Relaxed point defects in AuP5O13 (Cc)

Each is one defect in a periodic cell, named by the atoms that it adds and removes. Nearby atoms may have rearranged, and its site needn't be the most stable one. Unless it was free, the lattice is the bulk crystal's, which may come from another functional.

One Au vacancy (Au7O104P40, charge -1), loosely relaxed in r2SCAN+rVV10:
151
Lattice="-9.6486 0 -0.0003 -4.7589 0 9.0972 -2.4121 22.1733 -0.0001" pbc="T T T"
O -10.781 15.914 0.208
O -5.958 15.951 0.22
O -3.643 1.15 0.492
O -8.468 1.151 0.491
P -6.036 2.87 0.81
P -1.212 2.879 0.816
P -8.416 17.847 0.84
P -3.594 17.856 0.836
O -9.645 3.782 1.143
O -4.82 3.772 1.136
O -7.22 3.806 1.165
O -2.394 3.818 1.174
O -12.041 18.795 1.203
O -9.616 18.787 1.213
O -7.218 18.793 1.201
O -4.793 18.797 1.209
O -8.438 21.505 1.215
O -3.614 21.512 1.214
Au -10.875 11.07 1.365
O -10.994 13.114 1.436
O -6.13 13.092 1.448
O -10.844 9.026 1.527
Au -6.03 11.073 1.453
O -5.989 9.053 1.558
O -8.423 16.75 1.928
O -3.606 16.759 1.923
O -10.86 1.825 1.98
O -6.035 1.819 1.975
P -8.443 3.927 2.142
P -3.627 3.927 2.142
P -10.832 18.852 2.19
P -6.009 18.853 2.187
P -10.844 0.289 2.297
P -6.02 0.284 2.296
O -8.494 5.474 2.326
O -3.695 5.473 2.325
O -4.403 14.521 2.443
O -9.243 14.521 2.45
O -10.836 20.395 2.517
O -6.013 20.394 2.518
P -5.844 13.813 2.747
P -10.686 13.89 2.682
O -11.649 15.139 2.716
O -6.831 15.096 2.694
O -6.84 7.135 2.843
O -9.242 7.706 2.844
O -11.661 7.097 2.859
O -4.404 7.719 2.858
P -10.695 8.349 2.855
P -5.87 8.431 2.929
P -8.251 15.617 3.028
P -3.468 15.626 3.026
O -9.622 0.232 3.278
O -7.228 0.226 3.296
O -4.798 0.231 3.279
O -2.404 0.227 3.297
O -8.43 3.028 3.268
O -3.613 3.027 3.268
O -10.843 17.897 3.271
O -6.019 17.894 3.265
P -8.214 6.629 3.364
P -3.432 6.625 3.37
P -10.841 21.469 3.652
P -6.017 21.47 3.653
O -10.8 4.708 3.983
O -5.983 4.716 3.984
O -5.87 13.148 4.041
O -10.743 13.229 4.027
O -13.256 19.799 3.987
O -8.431 19.799 3.987
O -10.916 9.098 4.133
O -6.065 9.177 4.163
Au -10.808 11.17 4.228
O -8.509 16.042 4.385
O -13.344 16.062 4.384
O -3.51 6.237 4.767
O -8.332 6.26 4.763
O -10.846 21.027 5.037
O -6.021 21.028 5.038
P -10.799 4.306 5.373
P -5.977 4.312 5.374
P -13.238 19.31 5.357
P -8.413 19.31 5.357
O -9.6 3.37 5.748
O -4.777 3.377 5.745
O -14.42 18.371 5.714
O -12.023 18.407 5.687
O -9.596 18.371 5.713
O -7.198 18.406 5.686
O -10.819 0.676 5.768
O -5.996 0.676 5.769
O -12 3.372 5.753
O -7.175 3.375 5.754
Au -13.257 11.103 5.92
Au -8.468 11.098 5.941
O -13.354 9.068 5.987
O -8.587 9.061 6.006
O -13.187 13.136 6.082
O -8.419 13.134 6.093
O -10.811 5.411 6.461
O -5.99 5.415 6.464
O -13.24 20.361 6.523
O -8.414 20.36 6.523
P -13.216 3.32 6.732
P -8.39 3.317 6.734
P -10.823 18.263 6.684
P -5.999 18.261 6.684
P -13.225 21.895 6.847
P -8.4 21.894 6.848
O -10.88 16.712 6.869
O -6.057 16.71 6.868
O -11.628 7.633 7.005
O -6.814 7.642 6.991
O -13.222 1.782 7.068
O -8.392 1.779 7.069
P -13.068 8.294 7.232
P -8.255 8.287 7.242
O -9.22 7.032 7.278
O -14.05 7.052 7.25
P -13.063 13.813 7.406
P -8.248 13.814 7.411
O -11.612 14.479 7.403
O -6.793 14.472 7.373
O -14.043 15.061 7.388
O -9.215 15.071 7.416
P -10.67 6.515 7.579
P -5.846 6.534 7.566
O -13.226 4.286 7.804
O -8.401 4.282 7.807
O -15.635 19.154 7.815
O -10.81 19.158 7.814
O -12.001 21.943 7.829
O -7.177 21.944 7.829
O -14.432 21.953 7.847
O -9.608 21.95 7.848
P -15.442 15.56 7.903
P -10.615 15.576 7.923
P -13.222 0.707 8.205
P -8.397 0.705 8.206
O -10.813 2.381 8.536
O -5.99 2.389 8.543
O -13.183 17.446 8.545
O -8.354 17.457 8.541
O -13.117 8.936 8.584
O -8.289 8.932 8.593
O -13.281 13.084 8.693
O -8.44 13.083 8.701
Au -13.154 11.005 8.799
Au -8.372 11 8.809
O -10.921 6.087 8.933
O -6.089 6.118 8.927

One Au vacancy (Au7O104P40, charge +1, atomic moments summing to 1.8 μB), loosely relaxed in r2SCAN+rVV10:
151
Lattice="-9.6486 0 -0.0003 -4.7589 0 9.0972 -2.4121 22.1733 -0.0001" pbc="T T T"
O -5.904 15.725 0.17
O -10.759 15.766 0.17
O -8.481 1.123 0.513
O -3.651 1.12 0.522
P -6.047 2.848 0.83
P -1.227 2.858 0.837
P -8.419 17.837 0.84
P -3.595 17.838 0.836
O -9.658 3.759 1.174
O -7.232 3.783 1.196
O -4.833 3.756 1.162
O -2.407 3.803 1.204
O -12.041 18.753 1.201
O -9.621 18.751 1.215
O -7.218 18.753 1.207
O -4.795 18.754 1.216
O -8.446 21.468 1.216
O -3.625 21.475 1.218
Au -10.954 11.029 1.404
O -11.026 13.056 1.435
O -10.914 9.017 1.537
O -6.058 12.885 1.607
O -3.608 16.716 1.941
O -10.876 1.793 1.988
O -6.042 1.785 1.982
O -5.238 11.719 2.024
O -8.433 16.723 1.952
P -8.457 3.887 2.172
P -3.641 3.906 2.167
P -10.837 18.83 2.201
P -6.01 18.823 2.205
P -6.027 0.25 2.295
P -10.854 0.257 2.297
O -3.708 5.469 2.346
O -8.508 5.445 2.363
O -9.254 14.477 2.423
O -4.393 14.489 2.525
O -6.016 20.346 2.54
O -10.843 20.356 2.525
O -6.849 15.008 2.555
P -5.895 8.458 2.669
P -10.688 13.851 2.667
O -11.639 15.095 2.73
O -9.239 7.704 2.783
P -5.809 13.885 2.796
O -11.653 7.081 2.91
O -6.841 7.12 2.877
O -4.39 7.747 2.881
P -10.691 8.301 2.851
P -8.269 15.588 2.994
P -3.424 15.659 3.062
O -6.02 17.822 3.248
O -9.629 0.2 3.279
O -7.233 0.189 3.299
O -4.804 0.193 3.28
O -2.41 0.188 3.304
O -8.445 3 3.306
O -3.63 3.027 3.308
O -10.851 17.841 3.256
P -8.222 6.608 3.368
P -3.459 6.607 3.392
P -10.849 21.448 3.66
P -6.024 21.445 3.667
O -10.816 4.724 4.023
O -6.021 4.717 4.005
O -6.151 9.175 4.046
O -10.721 13.157 4.006
O -13.253 19.765 3.978
O -8.441 19.756 3.977
O -10.86 9.102 4.127
Au -6.015 11.162 4.075
O -5.961 13.255 4.141
Au -10.749 11.123 4.155
O -8.408 15.899 4.392
O -13.308 16.033 4.432
O -3.535 6.249 4.797
O -8.388 6.327 4.782
O -10.853 20.986 5.039
O -6.03 20.99 5.048
P -10.816 4.296 5.404
P -6 4.297 5.389
P -13.232 19.321 5.363
P -8.415 19.313 5.362
O -9.585 18.344 5.73
O -14.412 18.368 5.727
O -12.017 18.406 5.701
O -7.193 18.406 5.692
O -10.823 0.686 5.767
O -6.01 0.678 5.766
O -12.018 3.382 5.794
O -9.618 3.377 5.786
O -7.194 3.377 5.792
O -4.794 3.388 5.769
Au -13.222 11.062 5.863
Au -8.428 11.053 5.888
O -13.365 9.046 5.956
O -8.569 9.047 5.986
O -13.212 13.091 5.99
O -8.364 13.071 5.991
O -10.824 5.423 6.5
O -6.016 5.436 6.468
O -13.241 20.369 6.517
O -8.429 20.361 6.516
P -10.818 18.268 6.691
P -5.994 18.281 6.686
P -13.24 3.326 6.767
P -8.407 3.321 6.775
O -10.888 16.699 6.878
O -6.052 16.713 6.872
P -13.233 21.911 6.851
P -8.414 21.903 6.85
O -11.634 7.658 7.035
O -6.811 7.661 7.037
O -13.245 1.793 7.101
O -8.406 1.79 7.111
P -13.081 8.281 7.222
P -8.252 8.271 7.242
O -6.768 14.45 7.25
O -14.054 7.057 7.273
O -9.23 7.058 7.315
P -13.053 13.802 7.304
P -8.208 13.809 7.294
O -11.599 14.43 7.262
O -14.024 15.04 7.288
O -9.203 15.022 7.267
P -10.687 6.507 7.606
P -5.85 6.504 7.588
O -13.257 4.308 7.826
O -8.418 4.307 7.831
P -15.42 15.539 7.841
P -10.597 15.517 7.837
O -15.636 19.143 7.839
O -10.801 19.13 7.844
O -12.014 21.944 7.836
O -9.62 21.946 7.849
O -7.19 21.939 7.829
O -14.445 21.955 7.842
P -13.237 0.7 8.221
P -8.408 0.697 8.23
O -10.826 2.38 8.549
O -6.006 2.39 8.556
O -13.162 8.992 8.553
O -8.313 9.005 8.564
O -13.267 13.067 8.601
O -8.408 13.06 8.588
O -13.178 17.372 8.566
O -8.362 17.373 8.563
Au -13.245 11.022 8.683
Au -8.265 11.029 8.687
O -10.932 6.139 8.978
O -6.084 6.12 8.957

One Au vacancy (Au7O104P40, atomic moments summing to 1 μB), loosely relaxed in r2SCAN+rVV10:
151
Lattice="-9.6486 0 -0.0003 -4.7589 0 9.0972 -2.4121 22.1733 -0.0001" pbc="T T T"
O -5.894 15.765 0.128
O -10.743 15.871 0.217
O -8.484 1.116 0.51
O -3.653 1.108 0.517
P -6.047 2.854 0.832
P -1.233 2.862 0.841
P -8.405 17.831 0.821
P -3.586 17.821 0.828
O -9.657 3.748 1.175
O -7.235 3.78 1.197
O -4.834 3.759 1.168
O -2.413 3.795 1.22
O -12.029 18.734 1.204
O -9.608 18.741 1.217
O -4.783 18.746 1.213
O -7.204 18.753 1.195
O -8.444 21.469 1.206
O -3.626 21.473 1.208
Au -10.945 11.013 1.371
O -11.025 13.058 1.428
O -6.01 12.847 1.497
O -10.926 8.99 1.57
O -5.089 11.722 1.865
O -8.397 16.706 1.907
O -3.608 16.694 1.912
O -10.877 1.787 1.986
O -6.041 1.784 1.98
P -8.459 3.893 2.177
P -3.647 3.916 2.184
P -10.824 18.813 2.198
P -6.001 18.817 2.194
P -6.024 0.249 2.286
P -10.853 0.252 2.289
O -8.52 5.441 2.364
O -3.708 5.468 2.363
O -9.245 14.473 2.38
O -4.372 14.46 2.476
O -6.833 14.957 2.47
O -10.839 20.346 2.518
O -6.01 20.346 2.526
P -5.916 8.476 2.661
P -10.676 13.831 2.662
P -5.788 13.819 2.699
O -11.629 15.092 2.731
O -9.244 7.696 2.818
O -6.846 7.105 2.89
O -4.391 7.746 2.918
P -10.701 8.308 2.893
P -8.232 15.548 2.941
O -11.653 7.065 2.967
P -3.424 15.62 3.036
O -6.016 17.83 3.249
O -9.625 0.191 3.267
O -7.229 0.18 3.29
O -4.802 0.188 3.27
O -2.406 0.182 3.299
O -8.439 2.992 3.302
O -3.648 3.019 3.313
O -10.834 17.839 3.265
P -8.225 6.607 3.381
P -3.466 6.615 3.424
P -10.846 21.438 3.648
P -6.021 21.438 3.655
O -10.824 4.665 3.988
O -6.022 4.718 4.013
O -6.183 9.15 4.045
O -10.676 13.179 4.013
O -13.267 19.779 3.97
O -8.429 19.758 3.973
Au -6.057 11.152 4.074
O -5.968 13.219 4.052
O -10.856 9.09 4.173
Au -10.722 11.131 4.234
O -8.349 15.884 4.337
O -13.338 16.016 4.396
O -3.546 6.203 4.817
O -8.398 6.276 4.786
O -10.852 20.985 5.03
O -6.031 20.988 5.038
P -10.82 4.292 5.384
P -6.006 4.331 5.406
P -13.24 19.327 5.352
P -8.407 19.307 5.355
O -9.579 18.345 5.716
O -14.409 18.367 5.721
O -12.014 18.427 5.673
O -7.189 18.401 5.692
O -10.826 0.686 5.758
O -6.011 0.673 5.757
O -12.023 3.381 5.795
O -9.623 3.371 5.785
O -7.197 3.398 5.806
O -4.803 3.414 5.794
Au -13.321 11.068 5.867
O -13.438 9.038 5.997
O -8.488 9.062 6.016
Au -8.269 11.069 5.971
O -13.267 13.108 6.027
O -8.277 13.099 6.022
O -10.818 5.435 6.447
O -6.035 5.476 6.47
O -13.249 20.374 6.509
O -8.425 20.358 6.51
P -10.821 18.273 6.669
P -5.989 18.275 6.687
P -13.239 3.34 6.773
P -8.417 3.331 6.776
O -10.91 16.714 6.842
P -13.236 21.913 6.843
P -8.415 21.899 6.842
O -6.041 16.716 6.884
O -11.657 7.65 6.997
O -13.254 1.8 7.102
O -8.405 1.794 7.109
O -6.823 7.677 7.174
O -11.598 14.445 7.234
O -9.206 15.067 7.201
O -14.066 7.055 7.35
O -9.248 7.072 7.287
P -13.094 8.289 7.25
P -8.276 8.305 7.299
P -13.053 13.803 7.335
P -8.22 13.838 7.325
O -6.77 14.475 7.37
O -14.021 15.053 7.365
P -10.7 6.519 7.57
P -5.86 6.503 7.645
O -13.239 4.307 7.844
O -8.441 4.304 7.842
P -10.597 15.527 7.798
O -10.801 19.14 7.819
O -15.63 19.154 7.828
O -12.016 21.945 7.825
O -9.623 21.945 7.838
O -7.192 21.94 7.821
O -14.448 21.96 7.834
P -15.412 15.567 7.9
P -13.241 0.703 8.215
P -8.409 0.697 8.221
O -13.167 17.411 8.533
O -8.352 17.395 8.541
O -10.823 2.375 8.555
O -6.017 2.392 8.561
O -13.096 8.985 8.584
O -8.444 9.024 8.611
O -13.196 13.081 8.642
O -8.533 13.144 8.618
Au -13.189 11.023 8.735
Au -8.506 11.087 8.769
O -10.954 6.118 8.931
O -6.083 6.034 8.99
